Relaxed structures: Ba6Sr8Ni

Films of Ba6Sr8Ni were cut with (0001) or (11-20) faces. Each has the bulk's composition, and bare surfaces. Indices refer to the conventional cell of the ordered crystal (R-3). The in-plane lattice was held at the bulk's, and all atoms relaxed.

Ba6Sr8Ni (R-3), relaxed in PBEsol:
{"group": "R-3", "cell": {"a": 11.326, "c": 20.902}, "sites": [["Ba", "18f", 0.0494, 0.2409, 0.4162], ["Ni", "3a", 0, 0, 0], ["Sr", "6c", 0, 0, 0.2482], ["Sr", "18f", 0.0496, 0.2299, 0.9197]]}

The (0001) surface of Ba6Sr8Ni (R-3), 13.9 Å film, relaxed in r2SCAN:
30
Lattice="11.6837 0 0 -5.8419 10.1184 0 0 0 23.5269" pbc="T T F"
Ba 4.151 1.436 6.419
Ba 8.365 2.877 6.419
Ba 5.01 5.805 6.419
Sr 0 0 6.498
Sr 0.769 4.443 6.576
Sr -2.379 7.231 6.576
Sr 1.61 8.563 6.576
Ni 0 6.746 8.208
Sr -1.635 4.939 9.909
Sr 2.382 6.233 9.909
Sr -0.748 9.065 9.909
Ba 9.14 0.489 9.963
Ba 1.695 1.958 9.963
Sr 5.842 3.373 10.011
Ba 6.69 7.671 9.963
Sr 0 6.746 13.516
Sr 6.589 1.054 13.618
Ba -0.848 2.447 13.564
Sr 3.46 3.885 13.618
Sr 7.476 5.18 13.618
Ba 4.147 8.16 13.564
Ba -3.299 9.63 13.564
Ni 5.842 3.373 15.319
Sr 0 0 17.029
Sr 4.232 1.555 16.951
Sr 8.221 2.888 16.951
Sr 5.072 5.676 16.951
Ba 0.832 4.313 17.107
Ba -2.523 7.241 17.107
Ba 1.691 8.683 17.107

The (0001) surface of Ba6Sr8Ni (R-3), 13.9 Å film, relaxed in PBEsol:
30
Lattice="11.326 0 0 -5.663 9.8086 0 0 0 23.5269" pbc="T T F"
Ba 4.021 1.395 6.565
Ba 8.108 2.784 6.565
Ba 4.861 5.629 6.565
Sr 0 0 6.652
Sr 0.766 4.289 6.69
Sr -2.332 7.001 6.69
Sr 1.566 8.327 6.69
Ni 0 6.539 8.301
Ba 8.875 0.473 10.012
Ba 1.636 1.886 10.012
Sr 5.663 3.27 10.038
Sr -1.586 4.757 9.966
Sr 2.336 6.057 9.966
Ba 6.479 7.449 10.012
Sr -0.75 8.804 9.966
Ba -0.816 2.36 13.515
Sr 0 6.539 13.489
Ba 4.027 7.922 13.515
Ba -3.212 9.335 13.515
Sr 6.413 1.005 13.561
Sr 3.327 3.752 13.561
Sr 7.249 5.052 13.561
Ni 5.663 3.27 15.226
Sr 4.097 1.481 16.837
Sr 7.995 2.808 16.837
Sr 4.897 5.52 16.837
Sr 0 0 16.875
Ba 0.802 4.179 16.962
Ba -2.445 7.024 16.962
Ba 1.642 8.414 16.962

The (11-20) surface of Ba6Sr8Ni (R-3), 11.3 Å film, relaxed in r2SCAN:
30
Lattice="9.8459 -0.0103 0 -4.0033 14.7453 0 0 0 23.5607" pbc="T T F"
Ba 6.309 1.875 6.382
Sr 3.954 8.91 6.58
Sr 2.947 4.933 7.267
Ba 1.036 12.218 7.256
Ba 1.853 0.644 7.824
Sr 0.153 7.938 8.09
Ni 2.973 7.385 8.792
Sr 6.836 11.063 8.94
Sr -0.851 3.809 9.122
Sr 5.818 6.795 9.526
Ba 3.957 14.222 9.819
Ba 4.899 2.575 10.443
Sr 2.977 9.881 10.416
Sr 2.05 5.849 11.208
Ba -0.128 13.181 11.397
Ba -0.954 8.932 12.164
Sr 0.872 1.519 12.353
Ba 7.868 4.782 13.118
Sr 5.787 12.221 13.145
Ba 4.807 7.881 13.742
Sr 6.949 0.562 14.035
Sr 3.772 3.559 14.439
Sr 1.928 11.04 14.621
Ni 5.791 14.717 14.768
Sr -1.235 14.175 15.471
Ba 1.068 6.724 15.737
Sr -0.026 2.435 16.294
Ba -2.119 9.895 16.305
Sr 4.81 13.192 16.981
Ba 6.458 5.482 17.179

The (11-20) surface of Ba6Sr8Ni (R-3), 11.3 Å film, relaxed in PBEsol:
30
Lattice="9.5553 0.0001 0 -3.87 14.304 0 0 0 23.5607" pbc="T T F"
Ba 6.093 1.792 6.531
Sr 3.872 8.658 6.696
Sr 2.872 4.762 7.389
Ba 1.004 11.856 7.36
Ba 1.819 0.619 7.971
Sr 0.127 7.709 8.168
Ni 2.886 7.18 8.879
Sr -2.895 10.762 9.022
Sr -0.848 3.673 9.183
Sr 5.661 6.61 9.631
Ba 3.842 13.808 9.857
Ba 4.769 2.512 10.485
Sr 2.881 9.622 10.469
Sr 1.967 5.682 11.246
Ba -0.088 12.788 11.402
Ba -0.94 8.668 12.159
Sr 0.876 1.47 12.315
Ba 7.629 4.64 13.075
Sr 5.647 11.834 13.092
Ba 4.686 7.648 13.704
Sr 6.737 0.542 13.929
Sr 3.691 3.479 14.378
Sr 1.868 10.694 14.539
Ni 5.642 14.276 14.681
Sr -1.155 13.747 15.393
Ba 1.024 6.533 15.59
Sr -0.029 2.39 16.172
Ba -2.031 9.6 16.2
Sr 4.656 12.799 16.865
Ba 6.305 5.361 17.03
